Relaxed point defects in LaCuW2O8 (P-1)

Each is one defect in a periodic cell, named by the atoms that it adds and removes. Nearby atoms may have rearranged, and its site needn't be the most stable one. Unless it was free, the lattice is the bulk crystal's, which may come from another functional.

Cu in place of one O atom (Cu9La8O63W16, charge -1), loosely relaxed in r2SCAN:
96
Lattice="7.3211 -7.4919 0.0755 -0.5101 -0.8881 -12.1035 10.554 3.2237 -6.0609" pbc="T T T"
O 8.326 1.721 -16.97
O 12.566 -2.047 -16.518
W 13.81 -5.356 -16.325
O 14.574 -3.977 -15.419
O 6.285 0.861 -15.221
O 10.432 0.541 -15.129
La 6.921 -1.566 -14.888
O 9.466 -2.124 -14.784
La 14.177 -1.631 -14.735
W 10.241 -0.716 -13.918
O 11.386 -3.99 -13.557
O 11.914 -1.412 -13.636
O 4.798 -1.331 -13.629
O 8.369 -0.311 -13.327
O 8.742 -5.217 -13.244
O 16.106 -5.139 -13.187
O 13.896 -2.929 -12.663
O 6.738 -2.803 -12.592
W 4.967 -3.037 -12.258
Cu 15.708 -3.237 -12.199
W 12.093 -3.079 -12.154
O 10.466 0.341 -12.227
O 3.262 0.383 -12.17
Cu 8.44 -1.962 -12.108
O 3.007 -2.275 -12.018
W 8.606 -6.357 -11.904
Cu 5.033 -6.157 -11.794
Cu 12.242 -6.203 -11.843
W 8.537 1.24 -11.833
O 6.752 1.171 -11.564
O 6.85 -6.439 -11.498
O 4.801 -4.265 -10.953
O 12.439 -1.52 -10.96
O 11.991 -4.324 -10.862
O 5.029 -1.513 -10.895
Cu 9.241 -3.595 -10.828
W 10.498 -1.309 -10.581
O 1.454 -0.541 -10.562
O 9.09 2.441 -10.609
O 8.696 -0.263 -10.524
O 9.255 -5.443 -10.428
W 3.19 -1.151 -10.314
O 11.271 0.338 -9.678
La 6.557 -0.319 -9.361
O 3.938 0.227 -9.388
La 6.584 -7.785 -9.25
O 10.309 -2.528 -9.311
O 3.008 -2.438 -9.142
O 7.209 -2.742 -8.967
O 14.399 -2.777 -8.914
La 10.776 2.473 -8.874
O 6.245 -5.392 -8.696
La 10.946 -4.937 -8.661
O 13.474 -5.444 -8.64
W 6.989 -4.017 -7.776
W 14.229 -4.052 -7.732
O 8.258 -7.281 -7.588
O 8.159 0.152 -7.622
O 15.955 -4.703 -7.502
O 8.732 -4.642 -7.533
O 12.384 -3.651 -7.163
O 5.156 -3.6 -7.226
O 5.44 -0.873 -7.168
O 12.662 -0.905 -7.112
O 10.534 1.165 -6.569
O 10.618 -6.259 -6.484
W 8.829 -6.349 -6.173
Cu 5.126 0.987 -6.214
Cu 12.366 1.013 -6.233
W 8.76 1.097 -6.223
O 7.19 -2.889 -6.087
O 6.869 -5.549 -5.954
O 14.429 -2.933 -6.042
O 6.79 1.901 -5.986
W 5.219 -2.091 -5.857
Cu 8.878 -2.053 -5.82
W 12.475 -2.122 -5.799
O 3.454 -2.178 -5.551
Cu 1.574 -2.027 -5.57
O 10.7 -2.21 -5.472
O 1.329 -0.079 -4.949
O 8.558 -0.14 -4.938
O 8.919 -4.829 -4.818
O 5.351 -3.78 -4.5
O 5.792 -1.105 -4.465
O 12.589 -3.812 -4.444
W 7.075 -4.445 -4.248
La 3.149 -3.58 -3.254
O 7.82 -3.05 -3.34
La 10.384 -3.611 -3.205
O 6.902 -5.72 -3.068
O 11.047 -6.034 -2.865
O 2.854 -1.214 -2.686
W 3.577 0.169 -1.765
O 4.918 -3.103 -1.558
O 1.724 0.484 -1.152

Cu in place of one O atom (Cu9La8O63W16, charge -3), loosely relaxed in r2SCAN:
96
Lattice="7.3211 -7.4919 0.0755 -0.5101 -0.8881 -12.1035 10.554 3.2237 -6.0609" pbc="T T T"
O 8.332 1.667 -16.961
O 12.625 -2.084 -16.556
W 13.807 -5.389 -16.337
O 14.595 -4.033 -15.43
La 17.148 -4.7 -15.225
O 6.271 0.823 -15.238
La 6.955 -1.572 -14.844
O 10.481 0.576 -14.822
O 9.412 -2.141 -14.73
La 14.196 -1.692 -14.683
O 12.021 -1.407 -13.895
W 10.218 -0.844 -13.714
O 11.319 -4.001 -13.613
O 4.814 -1.318 -13.609
O 8.291 -0.304 -13.271
O 8.632 -5.283 -13.248
O 16.033 -5.095 -13.09
O 13.862 -2.931 -12.705
O 6.719 -2.822 -12.565
W 11.906 -2.778 -12.303
Cu 15.637 -3.107 -12.182
W 4.95 -3.047 -12.244
O 10.567 -7.095 -12.079
O 10.408 0.385 -12.114
O 3.009 -2.277 -12.006
Cu 8.401 -2.013 -11.96
W 8.55 -6.417 -11.887
Cu 12.167 -6.004 -11.796
W 8.462 1.202 -11.823
Cu 5.006 -6.171 -11.746
O 6.805 -6.552 -11.461
O 6.681 1.122 -11.519
Cu 9.706 -3.752 -11.424
O 12.495 -1.345 -11.076
O 4.814 -4.289 -10.955
O 11.861 -4.224 -10.952
O 5.03 -1.512 -10.885
W 10.548 -1.268 -10.639
O 8.603 -0.43 -10.553
O 9.161 -5.386 -10.486
O 1.447 -0.562 -10.546
O 9.043 2.268 -10.49
W 3.207 -1.127 -10.293
O 11.34 0.372 -9.602
La 6.55 -0.315 -9.363
O 3.915 0.275 -9.39
O 10.474 -2.356 -9.226
O 3.059 -2.406 -9.118
O 7.186 -2.743 -8.979
O 14.422 -2.772 -8.909
La 10.8 2.457 -8.874
La 10.951 -4.763 -8.832
O 6.284 -5.421 -8.696
O 13.484 -5.431 -8.667
W 6.992 -4.024 -7.794
W 14.25 -4.066 -7.744
O 8.275 -7.27 -7.594
O 8.177 0.141 -7.636
O 15.972 -4.715 -7.49
O 8.745 -4.619 -7.537
O 12.403 -3.66 -7.176
O 5.175 -3.584 -7.23
O 5.466 -0.861 -7.16
O 12.675 -0.919 -7.115
O 10.627 -6.233 -6.501
O 10.545 1.135 -6.549
Cu 5.124 1.012 -6.28
W 8.853 -6.32 -6.193
Cu 12.376 1.004 -6.226
W 8.769 1.067 -6.223
O 7.201 -2.897 -6.085
O 6.858 -5.549 -5.962
O 14.433 -2.969 -6.042
O 6.802 1.876 -6.006
W 5.235 -2.083 -5.85
Cu 8.895 -2.093 -5.818
W 12.485 -2.144 -5.808
O 3.466 -2.126 -5.564
Cu 1.571 -2.009 -5.551
O 10.712 -2.212 -5.453
O 1.326 -0.047 -4.959
O 8.554 -0.174 -4.946
O 8.912 -4.819 -4.82
O 5.345 -3.77 -4.506
O 12.592 -3.843 -4.46
O 5.817 -1.11 -4.454
W 7.069 -4.448 -4.257
O 7.799 -3.061 -3.326
La 3.131 -3.573 -3.247
La 10.387 -3.594 -3.165
O 6.888 -5.731 -3.086
O 11.044 -6.02 -2.841
O 2.905 -1.202 -2.691
W 3.595 0.179 -1.741
O 4.922 -3.096 -1.565
O 1.723 0.428 -1.143

Cu in place of one O atom (Cu9La8O63W16, charge +2, atomic moments summing to 0.9 μB), loosely relaxed in r2SCAN:
96
Lattice="7.3211 -7.4919 0.0755 -0.5101 -0.8881 -12.1035 10.554 3.2237 -6.0609" pbc="T T T"
O 8.358 1.73 -16.99
O 12.595 -2.046 -16.533
W 13.857 -5.301 -16.393
O 14.642 -3.982 -15.409
O 6.311 0.853 -15.258
O 10.606 0.557 -15.047
La 6.949 -1.557 -14.876
O 9.483 -2.04 -14.657
Cu 12.463 -5.643 -14.085
W 10.409 -0.693 -13.848
O 12.071 -1.42 -13.678
O 11.525 -4.084 -13.627
O 4.836 -1.276 -13.581
O 8.42 0.055 -13.489
O 8.828 -4.985 -13.146
O 13.944 -3.026 -12.617
O 6.74 -2.871 -12.585
W 4.964 -3.012 -12.26
W 12.188 -3.093 -12.198
Cu 8.557 -3.043 -12.234
O 10.494 0.302 -12.15
O 10.578 -7.042 -12.063
O 2.988 -2.203 -12.058
Cu 15.704 -3.187 -12.034
O 10.264 -2.264 -11.986
W 8.668 -6.216 -11.859
Cu 5.066 -6.149 -11.894
W 8.448 0.833 -11.796
Cu 12.224 -6.215 -11.685
O 6.888 -6.372 -11.514
O 16.286 -4.985 -11.488
O 6.692 0.913 -11.47
O 4.776 -4.265 -10.986
O 12.018 -4.315 -10.897
O 12.377 -1.584 -10.913
O 5.01 -1.527 -10.866
O 1.446 -0.469 -10.591
O 9.237 -5.289 -10.442
W 10.582 -1.194 -10.259
W 3.175 -1.123 -10.326
O 8.742 -0.255 -10.327
O 11.289 0.395 -9.496
La 6.665 -7.732 -9.397
O 3.91 0.264 -9.404
O 2.987 -2.406 -9.152
La 6.432 -0.39 -9.191
O 10.311 -2.427 -9.059
O 14.412 -2.792 -8.95
O 7.193 -2.749 -8.94
La 3.716 -4.797 -8.783
O 6.238 -5.403 -8.671
O 13.461 -5.449 -8.666
La 10.876 -4.849 -8.686
W 14.216 -4.065 -7.769
W 6.983 -4.018 -7.746
O 15.951 -4.744 -7.564
O 8.161 0.082 -7.59
O 8.129 -7.338 -7.534
O 8.712 -4.682 -7.505
O 5.148 -3.597 -7.201
O 12.4 -3.628 -7.176
O 12.697 -0.881 -7.12
O 5.373 -0.848 -7.081
O 10.542 1.189 -6.58
O 10.568 -6.31 -6.5
W 8.79 -6.374 -6.168
Cu 12.373 1.017 -6.239
Cu 5.083 1.082 -6.206
W 8.768 1.079 -6.238
O 7.191 -2.878 -6.064
O 14.461 -2.957 -6.042
O 6.804 1.896 -5.997
O 6.87 -5.505 -5.933
Cu 8.885 -2.025 -5.859
W 5.208 -2.103 -5.802
W 12.488 -2.102 -5.817
Cu 1.588 -1.946 -5.713
O 3.44 -2.211 -5.481
O 10.71 -2.17 -5.476
O 1.245 -0.083 -4.916
O 8.584 -0.116 -4.911
O 8.926 -4.853 -4.784
O 5.355 -3.803 -4.483
O 12.611 -3.795 -4.485
O 5.793 -1.148 -4.4
W 7.086 -4.434 -4.23
La 10.332 -3.53 -3.302
O 7.845 -3.041 -3.316
La 3.205 -3.549 -3.23
O 6.885 -5.722 -3.062
O 11.196 -5.907 -2.777
O 2.899 -1.116 -2.724
La 0.313 -0.598 -2.68
W 3.61 0.22 -1.749
O 4.903 -3.054 -1.574
O 9.088 -6.863 -1.139

Cu in place of one O atom (Cu9La8O63W16, charge -2, atomic moments summing to 0.9 μB), loosely relaxed in r2SCAN:
96
Lattice="7.3211 -7.4919 0.0755 -0.5101 -0.8881 -12.1035 10.554 3.2237 -6.0609" pbc="T T T"
O 8.322 1.7 -16.963
O 12.586 -2.071 -16.52
W 13.801 -5.373 -16.326
O 14.577 -4.002 -15.422
La 17.126 -4.591 -15.277
O 6.277 0.84 -15.225
O 10.407 0.565 -15.003
La 6.936 -1.573 -14.857
O 9.452 -2.115 -14.779
La 14.187 -1.659 -14.703
W 10.239 -0.761 -13.848
O 11.375 -3.946 -13.65
O 11.983 -1.365 -13.747
O 4.808 -1.325 -13.611
O 8.352 -0.32 -13.294
O 8.694 -5.25 -13.222
O 16.08 -5.13 -13.134
O 13.89 -2.957 -12.684
O 6.718 -2.816 -12.566
Cu 15.685 -3.174 -12.217
W 4.946 -3.043 -12.244
W 12.003 -2.943 -12.23
O 3.253 0.381 -12.151
O 10.465 0.354 -12.183
O 3.003 -2.272 -12.01
Cu 8.401 -2.02 -11.99
W 8.566 -6.404 -11.882
Cu 4.999 -6.151 -11.763
Cu 12.219 -6.127 -11.801
W 8.512 1.198 -11.828
O 6.811 -6.503 -11.486
O 6.732 1.135 -11.538
Cu 9.667 -3.752 -11.34
O 12.494 -1.426 -11.045
O 4.791 -4.275 -10.943
O 11.886 -4.317 -10.947
O 5.021 -1.512 -10.881
W 10.549 -1.311 -10.634
O 1.435 -0.563 -10.555
O 8.651 -0.387 -10.561
O 9.085 2.318 -10.541
O 9.189 -5.433 -10.444
W 3.192 -1.135 -10.297
O 11.314 0.346 -9.632
La 6.556 -0.315 -9.356
O 3.909 0.258 -9.384
La 13.676 -0.359 -9.307
O 10.482 -2.419 -9.239
O 3.024 -2.423 -9.128
O 7.186 -2.724 -8.966
O 14.408 -2.769 -8.896
La 10.792 2.447 -8.867
O 6.256 -5.389 -8.701
O 13.47 -5.431 -8.657
La 10.929 -4.823 -8.735
W 6.984 -4.005 -7.785
W 14.229 -4.059 -7.732
O 8.256 -7.269 -7.595
O 8.167 0.149 -7.624
O 15.955 -4.708 -7.493
O 8.73 -4.621 -7.535
O 12.387 -3.655 -7.157
O 5.159 -3.582 -7.225
O 5.45 -0.858 -7.156
O 12.671 -0.908 -7.096
O 10.616 -6.232 -6.503
O 10.536 1.152 -6.544
W 8.837 -6.328 -6.187
Cu 5.115 1.001 -6.244
Cu 12.369 1.01 -6.229
W 8.761 1.086 -6.218
O 7.192 -2.889 -6.082
O 6.862 -5.543 -5.962
O 14.421 -2.954 -6.032
O 6.79 1.89 -5.99
W 5.226 -2.079 -5.846
Cu 8.88 -2.054 -5.821
W 12.472 -2.134 -5.793
Cu 1.572 -1.989 -5.551
O 10.698 -2.208 -5.458
O 3.464 -2.143 -5.543
O 1.327 -0.054 -4.953
O 8.546 -0.15 -4.933
O 8.909 -4.819 -4.823
O 5.344 -3.769 -4.5
O 5.806 -1.103 -4.451
O 12.582 -3.833 -4.447
W 7.068 -4.442 -4.254
O 7.805 -3.057 -3.324
La 10.376 -3.608 -3.188
O 6.894 -5.727 -3.084
O 11.047 -6.023 -2.839
O 2.887 -1.207 -2.687
W 3.588 0.171 -1.744
O 4.916 -3.1 -1.558
O 1.722 0.449 -1.147

Cu in place of one La atom (Cu9La7O64W16, charge -2), loosely relaxed in r2SCAN:
96
Lattice="7.3211 -7.4919 0.0755 -0.5101 -0.8881 -12.1035 10.554 3.2237 -6.0609" pbc="T T T"
O 8.271 1.776 -17.016
O 12.508 -2.027 -16.515
W 13.859 -5.307 -16.306
O 14.369 -3.894 -15.364
O 6.319 0.875 -15.219
O 10.467 0.428 -15.061
O 9.52 -2.195 -14.759
La 6.949 -1.517 -14.842
Cu 10.351 2.255 -14.57
W 10.274 -0.822 -13.843
O 11.603 -4.053 -13.672
O 4.785 -1.35 -13.65
O 12.036 -1.407 -13.597
O 8.455 -0.352 -13.274
O 8.953 -5.069 -13.195
O 16.114 -5.102 -13.12
O 13.944 -2.992 -12.581
O 6.69 -2.933 -12.614
Cu 15.784 -3.202 -12.402
Cu 8.518 -3.227 -12.305
W 12.172 -3.099 -12.267
W 4.912 -3.041 -12.277
O 10.62 -7.079 -12.142
O 2.953 -2.238 -12.05
O 10.506 0.343 -12.144
O 10.196 -2.297 -12.029
Cu 12.289 -6.216 -11.871
W 8.565 1.165 -11.906
Cu 5.048 -6.273 -11.829
W 8.614 -6.252 -11.844
O 6.86 -6.187 -11.736
O 6.782 1.069 -11.574
O 4.704 -4.264 -10.988
O 11.961 -4.321 -10.961
O 12.246 -1.58 -10.886
O 5.001 -1.519 -10.923
O 1.462 -0.419 -10.639
O 9.201 -5.25 -10.467
O 8.669 -0.553 -10.547
O 9.149 2.092 -10.481
W 3.143 -1.089 -10.372
W 10.409 -1.168 -10.325
O 11.151 0.215 -9.404
O 3.929 0.284 -9.448
La 6.478 -0.299 -9.344
O 2.942 -2.37 -9.181
O 10.227 -2.448 -9.14
O 7.132 -2.655 -8.94
O 14.38 -2.748 -8.935
La 10.841 -4.853 -8.76
La 3.67 -4.774 -8.782
La 10.782 2.622 -8.807
O 13.44 -5.407 -8.709
O 6.159 -5.276 -8.708
W 6.935 -3.976 -7.789
W 14.177 -4.041 -7.762
O 8.251 -7.243 -7.616
O 8.104 0.176 -7.621
O 15.921 -4.664 -7.547
O 8.689 -4.595 -7.533
O 12.347 -3.61 -7.225
O 5.104 -3.539 -7.181
O 12.647 -0.892 -7.106
O 5.372 -0.811 -7.121
O 10.487 1.235 -6.61
O 10.581 -6.198 -6.534
Cu 5.075 1.107 -6.252
W 8.797 -6.301 -6.21
Cu 12.311 1.03 -6.247
W 8.712 1.147 -6.226
O 14.4 -2.911 -6.06
O 6.858 -5.499 -5.964
O 14.081 -5.549 -5.97
O 7.149 -2.85 -6.049
W 12.451 -2.124 -5.795
Cu 1.604 -1.957 -5.822
W 5.205 -2.041 -5.823
Cu 8.845 -2.009 -5.816
O 3.431 -2.15 -5.466
O 10.669 -2.213 -5.487
O 1.275 -0.046 -4.976
O 8.554 -0.094 -4.929
O 8.9 -4.803 -4.802
O 5.327 -3.758 -4.475
O 12.569 -3.836 -4.523
O 5.81 -1.088 -4.424
W 7.067 -4.39 -4.242
La 10.449 -3.665 -3.274
O 7.799 -3.025 -3.301
La 3.169 -3.584 -3.247
O 6.874 -5.696 -3.087
O 11.082 -6.061 -2.929
O 2.798 -1.21 -2.674
W 3.561 0.19 -1.781
O 4.831 -3.102 -1.578
O 9.057 -6.884 -1.148

W in place of one O atom (Cu8La8O63W17, charge +2), loosely relaxed in r2SCAN:
96
Lattice="7.3211 -7.4919 0.0755 -0.5101 -0.8881 -12.1035 10.554 3.2237 -6.0609" pbc="T T T"
O 8.299 1.74 -16.92
O 12.555 -2.069 -16.486
W 13.785 -5.382 -16.348
O 14.524 -4.032 -15.174
O 10.532 0.517 -15.125
O 6.416 1.094 -14.867
O 9.563 -2.147 -14.803
La 6.961 -1.59 -14.835
W 10.328 -0.748 -13.935
O 11.515 -4.09 -13.617
O 12.048 -1.43 -13.633
O 4.769 -1.331 -13.646
O 8.492 -0.308 -13.385
W 14.248 -5.031 -13.302
O 8.782 -5.02 -13.16
O 13.97 -3.088 -12.676
O 6.676 -2.915 -12.628
Cu 8.498 -3.112 -12.269
W 12.097 -3.088 -12.25
W 4.898 -3.032 -12.289
O 10.529 0.423 -12.262
Cu 16.239 -3.835 -12.204
O 10.53 -7.088 -12.115
O 10.198 -2.265 -12.061
W 8.616 1.226 -12.071
O 2.964 -2.228 -12.03
W 8.611 -6.263 -11.875
O 6.632 1.245 -11.861
Cu 5.011 -6.161 -11.835
Cu 12.058 -6.057 -11.796
O 6.841 -6.394 -11.503
O 4.721 -4.262 -10.986
O 11.923 -4.226 -10.866
O 12.238 -1.552 -10.938
O 5.017 -1.497 -10.919
O 9.169 2.297 -10.675
O 1.444 -0.472 -10.583
O 8.649 -0.43 -10.629
O 9.216 -5.314 -10.476
W 10.385 -1.101 -10.375
W 3.19 -1.089 -10.343
O 3.941 0.319 -9.462
O 11.151 0.261 -9.457
La 6.663 -7.751 -9.328
La 6.505 -0.332 -9.335
O 10.188 -2.369 -9.193
O 3.015 -2.347 -9.136
O 14.394 -2.755 -8.905
O 7.146 -2.713 -8.947
La 3.678 -4.731 -8.764
La 10.758 2.624 -8.83
O 6.21 -5.375 -8.706
O 13.476 -5.421 -8.668
La 10.82 -4.812 -8.72
W 6.952 -4.005 -7.775
W 14.181 -4.037 -7.745
O 8.155 0.153 -7.61
O 8.194 -7.307 -7.545
O 8.692 -4.64 -7.534
O 15.893 -4.706 -7.437
O 5.133 -3.578 -7.2
O 5.429 -0.842 -7.16
O 12.386 -3.646 -7.14
O 12.673 -0.896 -7.091
O 10.527 1.194 -6.567
O 10.6 -6.228 -6.544
W 8.833 -6.328 -6.169
Cu 5.084 0.976 -6.202
Cu 12.349 1.02 -6.235
W 8.767 1.088 -6.214
O 7.179 -2.89 -6.065
O 6.859 -5.532 -5.957
O 14.419 -3.008 -5.929
Cu 1.655 -1.946 -5.89
W 5.235 -2.056 -5.837
W 12.463 -2.105 -5.786
Cu 8.868 -2.024 -5.834
O 6.738 1.806 -5.828
O 10.693 -2.222 -5.472
O 3.465 -2.145 -5.498
O 1.34 -0.062 -4.946
O 8.579 -0.13 -4.908
O 8.9 -4.82 -4.824
O 5.33 -3.753 -4.487
O 12.588 -3.837 -4.398
O 5.831 -1.085 -4.45
W 7.047 -4.416 -4.261
La 3.164 -3.566 -3.282
La 10.344 -3.644 -3.27
O 7.818 -3.049 -3.327
O 6.857 -5.705 -3.094
O 11.066 -6.037 -2.897
O 2.784 -1.206 -2.685
W 3.541 0.18 -1.789
O 4.828 -3.102 -1.58
O 9.021 -6.887 -1.15

W in place of one O atom (Cu8La8O63W17, charge +4), loosely relaxed in r2SCAN:
96
Lattice="7.3211 -7.4919 0.0755 -0.5101 -0.8881 -12.1035 10.554 3.2237 -6.0609" pbc="T T T"
O 8.292 1.752 -16.955
O 12.538 -2.069 -16.491
W 13.786 -5.356 -16.419
O 14.528 -4.056 -15.164
O 10.63 0.519 -15.172
La 6.951 -1.58 -14.864
O 6.423 1.107 -14.861
O 9.637 -2.125 -14.821
W 10.396 -0.728 -13.984
O 4.783 -1.311 -13.654
O 11.533 -4.08 -13.633
O 12.097 -1.436 -13.587
O 8.556 -0.222 -13.474
W 14.286 -5.123 -13.378
O 8.829 -4.979 -13.159
O 13.983 -3.424 -12.603
O 6.68 -2.872 -12.645
Cu 8.475 -3.121 -12.257
W 4.908 -3.011 -12.295
W 11.948 -3.077 -12.232
O 10.564 0.375 -12.227
O 10.55 -7.058 -12.121
Cu 15.967 -3.634 -11.997
O 10.173 -2.305 -12.034
O 2.974 -2.212 -12.037
W 8.682 1.153 -12.026
Cu 5.026 -6.161 -11.858
W 8.639 -6.225 -11.878
O 6.704 1.168 -11.865
Cu 12.16 -6.165 -11.779
O 6.862 -6.361 -11.531
O 4.738 -4.255 -11.002
O 11.85 -4.292 -10.934
O 12.232 -1.564 -10.877
O 5.022 -1.485 -10.926
O 9.202 2.439 -10.868
O 8.654 -0.397 -10.671
O 1.458 -0.443 -10.594
O 9.213 -5.291 -10.46
W 3.195 -1.08 -10.351
W 10.432 -1.073 -10.324
O 3.95 0.328 -9.468
La 6.69 -7.721 -9.386
O 11.1 0.304 -9.399
La 6.484 -0.368 -9.306
O 10.164 -2.343 -9.167
O 3.027 -2.337 -9.144
O 7.114 -2.76 -8.938
O 14.407 -2.758 -8.942
La 3.692 -4.71 -8.834
O 6.16 -5.419 -8.659
O 13.476 -5.413 -8.709
La 10.795 -4.832 -8.684
W 14.172 -4.035 -7.784
W 6.922 -4.032 -7.748
O 8.174 0.131 -7.63
O 8.08 -7.368 -7.469
O 8.65 -4.704 -7.523
O 15.875 -4.721 -7.454
O 5.1 -3.613 -7.171
O 12.397 -3.638 -7.154
O 5.406 -0.854 -7.158
O 12.679 -0.882 -7.097
O 10.557 -6.281 -6.55
O 10.535 1.209 -6.574
Cu 5.05 0.953 -6.173
Cu 12.359 1.025 -6.237
W 8.775 1.075 -6.239
W 8.792 -6.361 -6.148
O 7.165 -2.897 -6.067
O 6.819 -5.532 -5.901
O 14.429 -3.02 -5.92
Cu 1.659 -1.901 -5.892
W 5.224 -2.066 -5.833
W 12.448 -2.093 -5.8
Cu 8.852 -2.021 -5.844
O 6.717 1.766 -5.815
O 3.459 -2.158 -5.477
O 10.682 -2.215 -5.502
O 1.325 -0.069 -4.897
O 8.592 -0.123 -4.917
O 8.882 -4.841 -4.817
O 5.333 -3.746 -4.462
O 5.821 -1.083 -4.455
O 12.585 -3.834 -4.425
W 7.049 -4.402 -4.229
La 10.347 -3.657 -3.305
La 3.2 -3.526 -3.258
O 7.846 -3.027 -3.328
O 6.852 -5.674 -3.042
O 11.088 -6.023 -2.914
O 2.782 -1.177 -2.674
La 0.242 -0.518 -2.695
W 3.564 0.207 -1.795
O 4.85 -3.086 -1.585
O 9.041 -6.848 -1.15

W in place of one O atom (Cu8La8O63W17, charge +6), loosely relaxed in r2SCAN:
96
Lattice="7.3211 -7.4919 0.0755 -0.5101 -0.8881 -12.1035 10.554 3.2237 -6.0609" pbc="T T T"
O 8.273 1.719 -16.909
O 12.539 -2.03 -16.49
O 10.736 0.479 -15.313
O 14.611 -4.131 -15.027
O 9.653 -2.121 -14.852
La 6.941 -1.595 -14.89
O 6.269 1.136 -14.843
W 10.42 -0.707 -14.09
O 4.783 -1.297 -13.676
O 11.532 -4.106 -13.623
O 12.071 -1.423 -13.559
O 8.614 -0.09 -13.601
W 14.118 -5.089 -13.388
O 8.832 -4.966 -13.197
O 6.703 -2.828 -12.667
O 13.882 -3.393 -12.57
W 4.938 -2.987 -12.295
O 10.597 0.483 -12.315
O 10.575 -7.008 -12.176
Cu 8.473 -3.171 -12.236
W 11.841 -3.077 -12.221
Cu 15.773 -3.501 -11.955
O 10.113 -2.259 -11.982
O 2.996 -2.195 -12.021
W 8.793 1.053 -11.985
W 8.661 -6.193 -11.897
O 6.77 1.247 -11.931
Cu 12.263 -6.353 -11.773
Cu 5.028 -6.146 -11.848
O 6.88 -6.348 -11.55
O 4.772 -4.224 -10.996
O 5.068 -1.42 -10.976
O 16.534 -5.007 -10.938
O 11.815 -4.282 -10.93
O 12.183 -1.575 -10.793
O 8.628 -0.333 -10.686
O 1.508 -0.386 -10.591
O 9.228 -5.243 -10.491
W 3.228 -1.061 -10.375
W 10.444 -1.11 -10.237
O 4.027 0.379 -9.555
La 6.725 -7.704 -9.45
O 11.024 0.324 -9.372
La 6.466 -0.416 -9.194
O 3.099 -2.282 -9.131
O 14.44 -2.769 -8.957
O 10.128 -2.324 -9.046
O 7.115 -2.79 -8.945
La 3.693 -4.682 -8.837
O 6.135 -5.435 -8.677
O 13.508 -5.42 -8.706
La 10.797 -4.858 -8.663
W 6.914 -4.063 -7.756
W 14.181 -4.034 -7.791
O 8.211 0.121 -7.615
O 8.628 -4.767 -7.544
O 7.977 -7.443 -7.436
O 15.868 -4.737 -7.401
O 5.094 -3.633 -7.171
O 12.424 -3.641 -7.136
O 5.369 -0.87 -7.126
O 12.708 -0.881 -7.1
O 10.504 -6.347 -6.584
O 10.566 1.202 -6.544
W 8.738 -6.407 -6.158
Cu 12.391 1.006 -6.192
W 8.815 1.061 -6.222
O 7.165 -2.915 -6.08
Cu 4.98 0.934 -6.122
O 6.784 -5.556 -5.907
O 14.447 -3.038 -5.88
Cu 8.859 -2.049 -5.881
Cu 1.691 -1.87 -5.868
W 5.224 -2.105 -5.818
W 12.458 -2.076 -5.792
O 6.662 1.704 -5.732
O 10.692 -2.206 -5.517
O 3.463 -2.21 -5.443
O 8.614 -0.15 -4.92
O 1.305 -0.091 -4.881
O 8.87 -4.874 -4.843
O 5.335 -3.776 -4.464
O 12.605 -3.762 -4.389
O 5.818 -1.113 -4.446
W 14.273 -4.494 -4.348
W 7.056 -4.421 -4.237
O 7.857 -3.036 -3.354
La 10.336 -3.682 -3.339
La 3.239 -3.527 -3.226
O 11.073 -6.045 -2.979
O 6.857 -5.678 -3.034
O 2.769 -1.189 -2.666
La 0.25 -0.486 -2.653
W 3.566 0.211 -1.833
O 4.885 -3.07 -1.58
O 9.063 -6.843 -1.14
